Relaxed structures from a DFT study of one Sb atom on free-standing monolayer 1H-WSe2 with a vacancy of one W and three of its Se neighbours (cut from the upper face)

They can include metastable forms and reference structures, such as a clean host or a free molecule. Learned potentials proposed many of the starting structures, and made any amorphous part.

A slab (SbSe51W26, net moment 1 μB), relaxed in r2SCAN+rVV10:
78
Lattice="14.8463 8.5715 0 -14.8463 8.5715 0 0 0 17" pbc="T T F"
Se -1.663 4.787 6.729
Se 1.681 4.769 6.741
Se -3.281 1.929 6.752
Se -8.267 4.783 6.817
Se -4.961 4.785 6.791
Se 4.957 4.753 6.804
Se -9.958 7.623 6.802
Se -6.623 7.632 6.8
Se -3.318 7.634 6.782
Se 0.006 7.62 6.771
Se 3.328 7.614 6.779
Se 6.622 7.617 6.8
Se 9.911 7.605 6.778
Se -11.57 10.43 6.771
Se -8.264 10.483 6.813
Se -4.961 10.477 6.803
Se -1.655 10.475 6.776
Se 1.678 10.461 6.769
Se 4.975 10.471 6.787
Se 8.26 10.484 6.795
Se -6.593 13.331 6.813
Se -3.325 13.303 6.774
Se 0.06 13.337 6.75
Se 3.314 13.345 6.768
Se -1.581 16.142 6.924
Se 0.025 1.58 7.308
W -4.926 2.879 8.444
W -1.633 2.947 8.374
W 1.677 2.93 8.396
W -3.29 5.733 8.449
W 0.006 5.693 8.421
W -1.653 8.57 8.436
W 1.671 8.561 8.434
W 11.538 8.622 8.425
W 0.02 11.411 8.425
W 3.321 11.425 8.44
W -1.636 14.176 8.427
W 4.917 2.853 8.47
W -6.605 5.735 8.466
W 3.299 5.721 8.459
W 6.603 5.716 8.469
W -11.554 8.606 8.487
W -8.278 8.57 8.466
W -4.962 8.574 8.465
W 4.964 8.569 8.458
W 8.274 8.573 8.461
W -6.603 11.426 8.476
W -3.299 11.422 8.461
W 6.607 11.431 8.463
W 1.681 14.196 8.471
W -4.928 14.286 8.466
W 4.901 14.307 8.473
Se 1.172 16.37 9.338
Se 3.192 1.925 10.142
Se -3.21 1.957 10.086
Se -8.263 4.776 10.123
Se -4.94 4.777 10.115
Se -1.615 4.762 10.107
Se 1.621 4.76 10.117
Se 4.944 4.762 10.13
Se 8.257 4.767 10.132
Se -6.616 7.63 10.136
Se -3.293 7.626 10.117
Se 0.008 7.605 10.084
Se 3.306 7.62 10.12
Se 6.619 7.626 10.128
Se 9.947 7.632 10.13
Se -9.961 7.656 10.147
Se -8.274 10.48 10.132
Se -4.946 10.475 10.135
Se -1.628 10.462 10.106
Se 1.661 10.458 10.096
Se 4.96 10.473 10.123
Se 8.277 10.49 10.118
Se -3.282 13.334 10.144
Se 0.01 13.293 10.116
Se 3.278 13.314 10.15
Sb 13.322 7.696 10.271

A slab (SbSe51W26, net moment 1 μB), relaxed in r2SCAN+rVV10:
78
Lattice="14.8463 8.5715 0 -14.8463 8.5715 0 0 0 17" pbc="T T F"
Se 9.85 7.606 6.727
Se -11.54 10.41 6.746
Se -3.308 13.29 6.738
Se -4.969 4.735 6.795
Se -1.65 4.743 6.779
Se 1.645 4.789 6.772
Se 4.928 4.755 6.774
Se -9.918 7.587 6.763
Se -6.599 7.585 6.786
Se -3.305 7.586 6.8
Se -0.015 7.603 6.812
Se 3.273 7.618 6.802
Se 6.557 7.615 6.781
Se -8.239 10.446 6.766
Se -4.949 10.44 6.778
Se 11.515 10.438 6.752
Se -1.658 10.46 6.803
Se 1.615 10.474 6.811
Se 4.906 10.478 6.799
Se 8.202 10.462 6.791
Se -6.615 13.315 6.77
Se 6.552 13.326 6.816
Se 0.009 13.363 6.766
Se 3.246 13.37 6.798
Se 0.057 1.863 6.912
Se -1.375 16.32 7.304
W -1.716 2.823 8.424
W 1.728 2.887 8.42
W 6.579 5.705 8.435
W -8.253 8.542 8.437
W 8.217 8.541 8.448
W 11.46 8.501 8.372
W -9.891 11.407 8.422
W -6.598 11.402 8.433
W 9.87 11.386 8.444
W -1.718 14.214 8.391
W -4.945 14.279 8.419
W -6.616 5.693 8.463
W -3.307 5.677 8.461
W -0.008 5.682 8.465
W 3.287 5.704 8.459
W -4.958 8.546 8.457
W -11.472 8.576 8.464
W -1.668 8.554 8.469
W 1.63 8.564 8.476
W 4.921 8.569 8.464
W -3.324 11.413 8.456
W -0.032 11.446 8.468
W 3.266 11.442 8.464
W 6.558 11.411 8.465
W 1.596 14.261 8.481
W 4.887 14.303 8.47
Se -13.612 7.934 9.327
Se -4.966 4.717 10.118
Se -1.655 4.698 10.129
Se 1.64 4.732 10.14
Se 4.953 4.736 10.105
Se -9.912 7.635 10.146
Se -6.61 7.599 10.122
Se -3.314 7.585 10.128
Se -0.019 7.595 10.132
Se 3.282 7.604 10.134
Se 6.577 7.597 10.117
Se 9.897 7.577 10.104
Se 8.219 10.447 10.115
Se 11.526 10.36 10.085
Se -11.528 10.475 10.11
Se -8.247 10.462 10.094
Se -4.965 10.457 10.118
Se -1.671 10.469 10.128
Se 1.614 10.485 10.13
Se 4.91 10.473 10.135
Se -6.6 13.321 10.082
Se -3.329 13.347 10.114
Se 6.558 13.327 10.121
Se -0.089 13.405 10.138
Se 3.215 13.358 10.143
Sb -0.023 1.743 10.273

A slab (SbSe51W26, net moment 1 μB), relaxed in r2SCAN+rVV10:
78
Lattice="14.8463 8.5715 0 -14.8463 8.5715 0 0 0 17" pbc="T T F"
Sb 1.637 16.191 6.676
Se -3.283 1.899 6.857
Se 3.34 1.952 6.913
Se -1.667 4.809 6.874
Se 1.692 4.838 6.892
Se -9.886 7.616 6.931
Se 9.855 7.611 6.878
Se -3.338 13.261 6.899
Se -0.019 13.266 6.914
Se 3.305 13.323 6.934
Se -4.95 4.743 6.983
Se 8.225 4.75 6.973
Se -8.243 4.758 6.997
Se 4.958 4.781 6.983
Se -6.602 7.606 6.993
Se -3.316 7.618 6.98
Se -0.001 7.648 6.971
Se 6.593 7.634 6.981
Se 3.313 7.651 6.987
Se -4.971 10.449 6.987
Se -8.253 10.481 6.983
Se -1.664 10.457 6.985
Se 1.644 10.476 6.985
Se 4.959 10.484 6.994
Se 8.265 10.485 6.984
Se 0.082 1.734 7.186
Se -1.43 16.214 7.245
W -1.603 2.913 8.456
W 1.661 2.974 8.507
W 11.522 8.514 8.462
W -1.731 14.202 8.52
W -4.879 2.818 8.615
W 4.936 2.875 8.64
W -9.924 5.73 8.63
W -3.281 5.699 8.629
W 0.003 5.699 8.587
W 3.296 5.739 8.642
W 6.598 5.732 8.646
W -11.514 8.639 8.57
W -8.263 8.57 8.643
W -1.666 8.561 8.646
W 1.652 8.582 8.649
W 8.272 8.563 8.631
W -6.609 11.42 8.65
W -3.324 11.417 8.646
W -0.022 11.425 8.644
W 3.294 11.44 8.645
W 1.602 14.215 8.574
W -4.93 14.291 8.592
W -6.589 5.703 8.657
W -4.957 8.556 8.662
W 4.96 8.585 8.662
W 6.613 11.425 8.658
Se -13.491 7.789 9.831
Se -3.042 1.764 10.184
Se -1.599 4.685 10.245
Se 9.992 7.617 10.248
Se 3.168 1.949 10.259
Se -4.91 4.713 10.297
Se -8.263 4.771 10.307
Se 1.611 4.756 10.276
Se 4.944 4.776 10.31
Se 8.269 4.781 10.287
Se -9.953 7.635 10.29
Se -6.617 7.609 10.322
Se -3.298 7.587 10.316
Se -0.006 7.59 10.286
Se 3.299 7.63 10.322
Se 6.627 7.632 10.317
Se -8.274 10.476 10.312
Se -4.962 10.47 10.323
Se -1.666 10.469 10.312
Se 1.639 10.493 10.314
Se 4.95 10.495 10.324
Se 8.312 10.467 10.298
Se -3.313 13.366 10.281
Se -0.097 13.412 10.272
Se 3.258 13.372 10.292

A slab (SbSe51W26, net moment 1 μB), relaxed in r2SCAN+rVV10:
78
Lattice="14.8463 8.5715 0 -14.8463 8.5715 0 0 0 17" pbc="T T F"
Sb 0.066 2.635 5.613
Se -1.681 4.778 7.927
Se 9.836 7.588 7.941
Se 11.535 10.446 7.924
Se -4.978 4.716 8.045
Se 4.929 4.725 8.029
Se 1.671 4.763 7.956
Se -9.954 7.581 8.04
Se -3.331 7.597 8.031
Se -0.013 7.616 8.017
Se 3.291 7.612 8.036
Se 6.566 7.602 8.031
Se -11.565 10.394 7.991
Se -8.271 10.436 8.035
Se -4.977 10.434 8.035
Se -1.663 10.462 8.035
Se 1.635 10.47 8.041
Se 8.232 10.463 8.048
Se -6.629 13.296 8.024
Se -3.315 13.27 7.973
Se 0.029 13.348 7.997
Se 3.264 13.356 8.048
Se 0.05 1.728 8.104
Se -6.627 7.576 8.051
Se 4.934 10.471 8.055
Se 6.56 13.318 8.078
Se -1.423 16.24 8.387
W -1.638 2.879 9.519
W 11.498 8.496 9.533
W 1.651 2.896 9.591
W -0.013 5.661 9.635
W -1.708 14.198 9.618
W -6.612 5.681 9.725
W -3.296 5.674 9.68
W 3.27 5.693 9.689
W 6.573 5.693 9.688
W -8.281 8.536 9.705
W -4.974 8.536 9.709
W -1.673 8.547 9.686
W 8.238 8.533 9.688
W -11.575 8.558 9.71
W 1.635 8.554 9.695
W 4.932 8.556 9.712
W -9.935 11.387 9.686
W -6.622 11.393 9.697
W -3.332 11.404 9.696
W -0.02 11.436 9.695
W 3.278 11.426 9.71
W 6.586 11.403 9.727
W 9.94 11.361 9.679
W -4.946 14.27 9.654
W 1.605 14.28 9.713
W 4.889 14.289 9.728
Se -13.71 7.916 10.607
Se 3.169 1.9 11.338
Se -1.62 4.659 11.296
Se 1.591 4.71 11.328
Se 4.923 4.726 11.349
Se -0.022 7.563 11.328
Se 9.954 7.595 11.309
Se 11.77 10.321 11.256
Se -6.6 13.323 11.334
Se -3.326 13.342 11.344
Se -4.924 4.691 11.355
Se -9.975 7.643 11.387
Se -6.623 7.589 11.382
Se -3.306 7.571 11.357
Se 3.274 7.589 11.365
Se 6.594 7.592 11.364
Se -4.972 10.45 11.369
Se 8.284 10.435 11.36
Se -8.286 10.454 11.36
Se -1.666 10.456 11.354
Se 1.616 10.465 11.361
Se 4.926 10.46 11.385
Se 3.205 13.348 11.383
Se 6.566 13.317 11.386
Se -0.081 13.396 11.36

A slab (SbSe51W26, net moment 1 μB), relaxed in r2SCAN+rVV10:
78
Lattice="14.8463 8.5715 0 -14.8463 8.5715 0 0 0 17" pbc="T T F"
Se -0.013 2.04 6.42
Se -3.268 1.898 6.538
Se -1.703 4.933 6.494
Se -1.632 16.178 6.479
Se 1.692 4.822 6.574
Se 9.83 7.595 6.554
Se 0.011 7.714 6.641
Se 4.922 4.7 6.695
Se -4.978 4.764 6.686
Se -6.652 7.613 6.749
Se 3.316 7.644 6.699
Se 6.586 7.614 6.7
Se -3.335 7.679 6.679
Se -8.316 10.434 6.729
Se -4.968 10.49 6.707
Se -1.624 10.544 6.699
Se 1.675 10.536 6.731
Se 8.256 10.489 6.702
Se -6.621 13.305 6.683
Se -3.233 13.339 6.66
Se -10.03 7.565 6.836
Se -11.67 10.259 6.779
Se 4.96 10.505 6.753
Se 6.562 13.346 6.798
Se 0.129 13.458 6.797
Se 3.274 13.416 6.854
W -1.519 3.038 8.032
W 11.556 8.427 8.095
W 1.473 2.948 8.165
W -0.01 5.744 8.232
W -4.865 2.829 8.301
W -3.289 5.73 8.305
W 3.277 5.705 8.335
W 6.579 5.696 8.349
W -1.655 8.609 8.332
W 8.296 8.554 8.334
W -4.914 14.302 8.292
W -1.641 14.38 8.313
W 4.871 2.813 8.376
W -6.581 5.703 8.41
W -8.297 8.56 8.429
W -4.966 8.591 8.375
W 1.656 8.598 8.355
W 4.96 8.569 8.382
W -6.632 11.417 8.368
W 3.315 11.427 8.443
W 6.633 11.412 8.419
W -3.296 11.462 8.359
W 0.014 11.457 8.402
W 4.939 14.276 8.522
W -11.654 8.382 8.582
W 1.719 14.347 8.612
Sb 0.118 16.751 8.754
Se -2.957 1.77 9.748
Se -1.586 4.715 9.902
Se 1.543 4.734 9.938
Se 10.036 7.623 9.944
Se 3.036 1.935 9.977
Se -4.864 4.708 10.002
Se 4.909 4.739 10.014
Se 8.271 4.783 9.988
Se -3.285 7.615 9.999
Se -0.013 7.601 9.965
Se 3.284 7.596 10.02
Se 6.64 7.601 10.013
Se 8.371 10.445 10.011
Se -4.955 10.507 10.031
Se -1.662 10.487 10.028
Se -3.272 13.425 9.991
Se -8.185 4.728 10.115
Se -6.586 7.624 10.063
Se 4.987 10.438 10.081
Se -8.308 10.495 10.052
Se 1.634 10.463 10.066
Se -0.085 13.375 10.088
Se -9.886 7.645 10.174
Se 3.314 13.251 10.194
Se 1.813 16.037 10.58

A slab (SbSe51W26, net moment 1 μB), relaxed in r2SCAN+rVV10:
78
Lattice="14.8463 8.5715 0 -14.8463 8.5715 0 0 0 17" pbc="T T F"
Se -3.299 1.904 6.757
Se 3.33 1.956 6.806
Se 1.684 4.839 6.787
Se -1.684 4.858 6.757
Se -9.85 7.602 6.84
Se 9.796 7.601 6.757
Se -3.349 13.265 6.786
Se -0.029 13.281 6.806
Se 3.338 13.301 6.84
Se -4.959 4.745 6.894
Se 8.212 4.743 6.869
Se -8.245 4.76 6.925
Se 4.953 4.785 6.877
Se -6.595 7.604 6.909
Se -3.325 7.63 6.887
Se 6.576 7.636 6.887
Se -0.002 7.659 6.87
Se 3.308 7.651 6.892
Se -8.25 10.467 6.887
Se -4.972 10.452 6.891
Se -1.668 10.461 6.877
Se 1.656 10.482 6.887
Se 4.963 10.48 6.91
Se 8.257 10.493 6.894
Se 0.021 1.821 6.993
Se -13.213 7.628 6.985
Se -1.567 16.214 6.993
W -1.601 2.969 8.324
W 11.474 8.474 8.324
W 1.625 2.975 8.395
W -1.765 14.248 8.395
W -4.882 2.818 8.522
W 4.94 2.881 8.531
W -3.288 5.709 8.536
W -0.003 5.707 8.484
W 3.288 5.734 8.541
W 6.59 5.732 8.545
W 9.902 5.721 8.483
W -1.669 8.57 8.545
W 8.258 8.565 8.536
W -11.445 8.654 8.466
W -3.322 11.428 8.54
W -0.025 11.424 8.531
W 1.629 14.157 8.466
W -9.932 5.734 8.553
W -6.584 5.707 8.579
W -8.252 8.563 8.56
W -4.957 8.564 8.574
W 1.65 8.586 8.552
W 4.951 8.581 8.574
W -6.611 11.421 8.551
W 3.304 11.436 8.56
W 6.612 11.42 8.579
Sb -13.862 8.004 9.541
Se -3.011 1.738 10.047
Se 3.184 1.957 10.146
Se -1.604 4.697 10.146
Se 9.976 7.611 10.146
Se -0.102 13.408 10.146
Se -4.903 4.708 10.211
Se 1.599 4.745 10.172
Se -8.263 4.771 10.226
Se 4.939 4.774 10.207
Se 8.264 4.782 10.185
Se -9.956 7.649 10.212
Se -6.606 7.613 10.243
Se -3.295 7.597 10.223
Se -0.01 7.595 10.186
Se 3.286 7.622 10.226
Se 6.619 7.626 10.223
Se -8.273 10.485 10.216
Se -4.957 10.486 10.226
Se -1.664 10.479 10.207
Se 1.629 10.493 10.216
Se 4.95 10.485 10.243
Se 8.317 10.463 10.211
Se -3.31 13.385 10.171
Se 3.244 13.369 10.213

A slab (SbSe51W26, net moment 1 μB), relaxed in r2SCAN+rVV10:
78
Lattice="14.8463 8.5715 0 -14.8463 8.5715 0 0 0 17" pbc="T T F"
Se -1.641 4.702 6.841
Se -8.255 4.766 6.848
Se -4.942 4.76 6.849
Se 1.67 4.758 6.809
Se 4.955 4.763 6.842
Se 8.265 4.771 6.848
Se -9.897 7.611 6.767
Se -6.581 7.621 6.832
Se 0.001 7.599 6.848
Se 3.308 7.611 6.847
Se 9.953 7.642 6.841
Se -11.555 10.457 6.753
Se -8.243 10.489 6.835
Se -4.937 10.472 6.847
Se -1.647 10.47 6.841
Se 1.641 10.465 6.834
Se 4.955 10.461 6.832
Se 8.253 10.472 6.849
Se -3.286 13.317 6.808
Se 0.012 13.35 6.754
Se 3.306 13.338 6.766
Se 0.021 1.783 6.885
Se -3.291 1.899 6.886
Se -3.289 7.598 6.856
Se 6.621 7.621 6.856
Se -1.534 16.233 6.885
W 1.62 2.842 8.382
W -11.481 8.604 8.437
W 1.655 14.213 8.436
W -1.653 14.32 8.382
W -1.623 2.792 8.521
W 4.918 2.848 8.484
W -4.972 2.87 8.518
W -9.948 5.744 8.471
W -6.598 5.726 8.505
W -3.279 5.685 8.52
W -0.002 5.669 8.5
W 3.299 5.701 8.512
W 6.607 5.711 8.511
W 9.935 5.739 8.5
W -8.254 8.561 8.475
W -4.942 8.568 8.514
W -1.643 8.565 8.511
W 1.654 8.562 8.507
W 4.954 8.568 8.513
W 8.283 8.568 8.52
W 11.616 8.579 8.52
W -6.588 11.429 8.508
W -3.288 11.435 8.511
W 3.304 11.44 8.474
W 6.588 11.422 8.505
W -0.008 11.46 8.484
Se -13.63 7.87 9.174
Se 3.181 1.888 10.124
Se 1.619 4.681 10.136
Se -8.287 4.784 10.144
Se -9.947 7.655 10.144
Se -8.27 10.472 10.145
Se 1.642 10.497 10.144
Se -3.245 13.4 10.135
Se -0.045 13.446 10.123
Se 3.243 13.358 10.143
Sb -0.959 0.555 10.218
Se -3.365 1.942 10.247
Se -1.609 4.69 10.184
Se 4.949 4.739 10.167
Se -4.96 4.778 10.181
Se -6.613 7.63 10.167
Se -3.286 7.604 10.177
Se 0.007 7.591 10.165
Se 3.298 7.608 10.177
Se 6.617 7.615 10.177
Se 9.98 7.619 10.184
Se -4.939 10.482 10.177
Se -1.63 10.487 10.167
Se 4.931 10.483 10.166
Se 8.228 10.477 10.181
Se -6.57 13.341 10.165
